Relaxed surfaces of BiAs3O6 (P-1)

Miller indices refer to the conventional cell with roughly a = 4.5 Å, b = 12.8 Å, c = 6.7 Å, alpha = 90.0°, beta = 126.3°, gamma = 90.0°. A slab's termination, or an adsorbate's site, needn't be the most stable one. Unless it was free, the lattice is the bulk crystal's, which may come from another functional.

A (010) slab (6 As, 2 Bi and 12 O atoms), relaxed in r2SCAN:
20
Lattice="4.5672 0 0 0.5324 5.4496 0 0 0 24.9347" pbc="T T F"
As 4.826 4.129 7.226
O 1.973 3.598 7.37
O 4.248 2.552 7.923
As 2.543 2.016 8.006
O 4.742 5.132 8.653
O 2.27 2.426 9.769
Bi 4.959 4.45 10.625
O 2.428 5.233 10.696
As 2.303 1.408 11.272
O 4.023 1.004 11.363
O 1.077 4.446 13.572
As 2.797 4.041 13.662
O 2.672 0.216 14.238
Bi 0.141 1 14.309
O 2.829 3.024 15.166
O 0.358 0.318 16.282
As 2.557 3.434 16.929
O 0.851 2.897 17.012
O 3.127 1.851 17.565
As 0.274 1.321 17.709

A (001) slab (12 As, 4 Bi and 24 O atoms), relaxed in r2SCAN with the first 14 atoms held:
40
Lattice="4.5672 0 0 0.2611 12.9975 0 0 0 24.9408" pbc="T T F"
O 1.433 5.154 10.609
As 2.526 11.809 11.055
As 4.285 5.247 11.16
Bi 4.432 1.844 11.478
O 0.805 11.895 11.46
O 4.237 3.818 12.162
O 1.897 1.769 12.261
O 2.931 11.228 12.679
O 0.591 9.18 12.779
O 4.023 1.103 13.481
Bi 0.396 11.153 13.463
As 0.543 7.751 13.781
As 2.303 1.188 13.886
O 3.396 7.844 14.331
O 4.52 11.15 6.819
As 4.461 9.412 6.962
O 2.75 9.206 7.518
O 3.719 1.336 7.707
As 2.004 1.735 7.665
O 1.587 0.154 8.349
Bi 4.383 12.392 8.52
O 0.474 9.181 8.692
As 2.018 4.492 9.048
As 2.163 8.862 9.172
O 1.853 2.699 9.288
O 3.728 4.565 9.569
O 2.531 10.48 9.864
O 2.297 2.517 15.077
O 1.1 8.432 15.372
O 2.975 10.298 15.653
As 2.665 4.135 15.769
As 2.811 8.505 15.892
O 4.354 3.816 16.249
Bi 0.445 0.605 16.42
O 3.241 12.843 16.592
O 1.109 11.661 17.234
As 2.824 11.262 17.276
O 2.078 3.791 17.423
As 0.368 3.586 17.979
O 0.308 1.848 18.121

A (100) slab (18 As, 6 Bi and 36 O atoms), relaxed in r2SCAN with the first 20 atoms held:
60
Lattice="6.7807 0 0 0.2304 12.9981 0 0 0 26.3978" pbc="T T F"
O 5.37 1.741 11.827
O 1.834 4.488 12.003
As 3.378 7.73 12.107
As 6.771 11.768 12.202
Bi 3.565 11.126 12.47
As 0.31 8.497 12.7
O 4.22 9.145 12.688
O 0.833 10.255 12.748
O 2.933 1.068 13.053
O 6.441 5.097 13.238
O 1.915 7.814 13.16
O 5.423 11.843 13.345
O 0.743 2.656 13.65
O 4.136 3.766 13.71
As 1.265 4.413 13.698
Bi 4.791 1.785 13.927
As 1.585 1.143 14.196
As 4.979 5.181 14.29
O 6.523 8.423 14.395
O 2.986 11.17 14.571
O 0.896 11.198 8.045
O 3.826 7.895 8.228
As 2.409 11.956 8.385
As 5.522 7.384 8.506
Bi 5.711 10.901 8.798
As 2.447 8.741 8.945
O 3.227 10.412 9.076
O 6.105 8.893 9.22
O 6.09 1.166 9.448
O 1.64 3.153 9.627
O 3.068 5.36 9.794
O 5.257 3.683 9.89
O 2.145 12.71 9.935
O 5.412 6.487 10.05
As 4.701 1.967 10.171
As 1.437 4.787 10.226
O 2.505 8.471 10.703
Bi 0.987 1.503 10.759
As 4.545 5.095 10.779
O 5.717 11.202 10.901
O 2.639 1.709 15.496
As 3.811 7.816 15.619
Bi 0.589 11.408 15.639
O 5.851 4.44 15.695
As 6.919 8.124 16.172
As 3.655 10.944 16.227
O 2.945 6.424 16.348
O 6.212 0.201 16.463
O 3.099 9.228 16.507
O 5.289 7.551 16.604
O 6.717 9.758 16.771
O 2.266 11.745 16.95
O 2.251 4.018 17.178
O 5.129 2.499 17.322
As 5.909 4.17 17.453
Bi 2.645 2.01 17.6
As 2.835 5.527 17.892
As 5.948 0.955 18.013
O 4.53 5.016 18.17
O 0.68 1.713 18.353

A (011) slab (18 As, 6 Bi and 36 O atoms), relaxed in r2SCAN with the first 22 atoms held:
60
Lattice="4.5672 0 0 0.7935 14.0576 0 0 0 29.3099" pbc="T T F"
As 2.817 9.176 12.003
As 2.544 4.882 12.269
O 4.023 1.408 12.64
O 4.245 5.142 12.759
As 2.303 1.644 12.98
O 3.463 12.508 13.014
O 2.255 3.422 13.342
O 1.965 6.106 13.461
Bi 0.928 12.742 13.765
As 4.817 6.405 13.932
O 1.124 10.658 13.9
O 4.769 5.476 15.41
As 1.076 9.729 15.378
Bi 0.398 3.392 15.544
O 3.928 10.028 15.849
O 3.639 12.712 15.968
As 2.797 0.432 16.33
O 2.43 3.626 16.296
O 1.648 10.992 16.551
O 1.077 0.668 16.67
As 3.349 11.253 17.041
As 3.076 6.958 17.307
As 3.018 12.468 6.897
As 2.329 1.565 7.063
O 4.705 12.017 7.057
O 4.019 1.892 7.577
O 2.221 0.012 7.925
O 1.713 2.668 8.347
As 4.646 3.452 8.3
O 2.58 11.455 8.276
O 0.565 9.105 8.794
Bi 5.103 11.2 9
O 4.299 3.204 9.988
As 0.535 7.928 10.087
Bi 4.441 1.158 10.527
O 3.412 8.069 10.708
O 3.051 10.68 10.997
O 1.909 1.525 11.256
As 3.06 12.437 11.303
O 1.122 8.911 11.513
O 1.333 12.707 11.639
O 4.56 3.427 17.671
O 4.771 7.223 17.796
As 2.833 3.697 18.007
O 3.19 0.552 18.053
O 2.842 5.454 18.313
O 2.481 8.065 18.602
Bi 0.659 0.918 18.783
As 0.791 8.206 19.223
O 1.594 12.93 19.322
Bi 0.79 4.934 20.31
O 0.761 7.029 20.515
O 3.313 4.68 21.034
As 1.247 12.682 21.01
O 4.18 13.466 20.963
O 2.879 2.065 21.385
O 1.08 0.184 21.733
As 2.771 0.512 22.247
O 1.188 4.117 22.253
As 2.875 3.666 22.413

A (10-1) slab (18 As, 6 Bi and 36 O atoms), relaxed in r2SCAN with the first 28 atoms held:
60
Lattice="5.4755 0 0 0.0675 13 0 0 0 28.8926" pbc="T T F"
O 5.507 11.193 11.775
O 2.694 10.254 11.854
As 1.691 11.757 12.031
As 2.288 8.49 12.148
As 3.699 4.416 12.2
As 4.296 1.149 12.317
O 3.293 2.652 12.494
O 0.48 1.713 12.573
O 2.194 5.078 12.942
O 3.004 8.401 13.786
O 1.457 11.809 13.784
O 0.145 9.097 14.071
As 4.618 7.673 14.188
Bi 4.973 11.07 14.372
Bi 1.458 1.742 14.521
As 1.814 5.139 14.704
O 0.811 3.715 14.821
O 4.974 1.002 15.108
O 3.427 4.41 15.107
O 4.237 7.734 15.95
O 0.475 11.099 16.319
O 3.138 10.16 16.399
As 2.135 11.663 16.576
As 4.143 4.322 16.745
As 2.732 8.396 16.692
As 4.74 1.055 16.861
O 3.737 2.558 17.039
O 0.924 1.619 17.118
As 1.025 12.458 7.307
O 4.973 11.886 7.915
As 1.469 9.499 8.092
O 1.239 0.886 8.251
O 2.012 11.21 8.334
O 3.018 8.962 8.939
O 1.998 6.523 9.16
O 0.743 3.906 9.354
As 3.588 7.307 9.441
O 0.348 9.406 9.424
Bi 4.37 10.953 9.745
Bi 1.173 1.901 10.08
As 1.296 5.268 10.297
O 4.592 1.191 10.558
O 2.977 4.552 10.599
O 3.645 7.745 11.212
O 2.787 5.067 17.681
O 3.455 8.259 18.294
O 1.839 11.621 18.335
As 5.135 7.544 18.595
Bi 5.259 10.911 18.813
Bi 2.061 1.859 19.148
O 0.607 3.406 19.468
As 2.844 5.505 19.452
O 0.212 8.906 19.539
O 4.433 6.289 19.732
O 3.413 3.85 19.954
O 4.419 1.602 20.559
O 5.193 11.926 20.642
As 4.962 3.313 20.8
O 1.458 0.926 20.977
As 5.406 0.354 21.586

A (11-1) slab (18 As, 6 Bi and 36 O atoms), relaxed in r2SCAN with the first 22 atoms held:
60
Lattice="5.4755 0 0 -0.3765 13.8603 0 0 0 26.697" pbc="T T F"
O 3.793 6.902 10.942
O 2.194 3.801 11.493
Bi 1.458 0.131 11.889
As 2.288 7.284 11.86
O 2.694 9.047 12.161
O 4.598 13.1 12.202
O 0.031 9.96 12.394
O 0.811 1.896 12.82
As 1.691 10.409 12.822
As 1.814 3.28 13.177
O 3.427 2.46 13.318
O 3.004 6.663 13.379
As 4.618 5.843 13.52
O 0.145 7.227 13.877
As 4.363 12.575 13.875
O 0.548 13.024 14.303
O 3.737 0.076 14.536
O 1.457 9.884 14.495
As 4.143 1.839 14.837
Bi 4.973 8.992 14.808
O 4.237 5.323 15.204
O 2.638 2.222 15.755
O 4.931 1.018 7.729
O 1.641 10.632 7.768
As 1.429 8.877 8.119
Bi 1.538 1.764 8.163
O 0.839 3.745 8.232
O 4.982 12.214 8.418
O 2.114 6.418 8.55
As 1.306 12.145 8.596
O 3.059 8.715 8.986
As 4.186 13.81 9.036
As 3.751 7.033 9.09
O 3.183 4.323 9.3
As 1.451 4.937 9.388
O 0.385 8.911 9.543
O 0.529 0.641 9.925
O 2.868 1.764 9.993
O 1.161 11.615 10.279
Bi 4.73 10.447 10.445
As 3.671 3.208 10.6
As 2.761 5.915 16.097
Bi 1.325 12.536 16.252
O 4.893 11.369 16.418
O 3.563 7.359 16.704
O 0.426 8.482 16.772
O 0.57 0.213 17.154
As 4.98 4.187 17.309
O 3.248 4.8 17.397
As 2.681 2.091 17.607
O 3.372 0.408 17.711
As 1.869 9.174 17.661
O 4.317 2.706 18.147
As 4.749 10.838 18.101
O 1.073 10.77 18.279
O 0.117 5.378 18.466
Bi 4.893 7.36 18.534
As 5.003 0.246 18.578
O 4.413 12.352 18.929
O 1.5 8.106 18.968
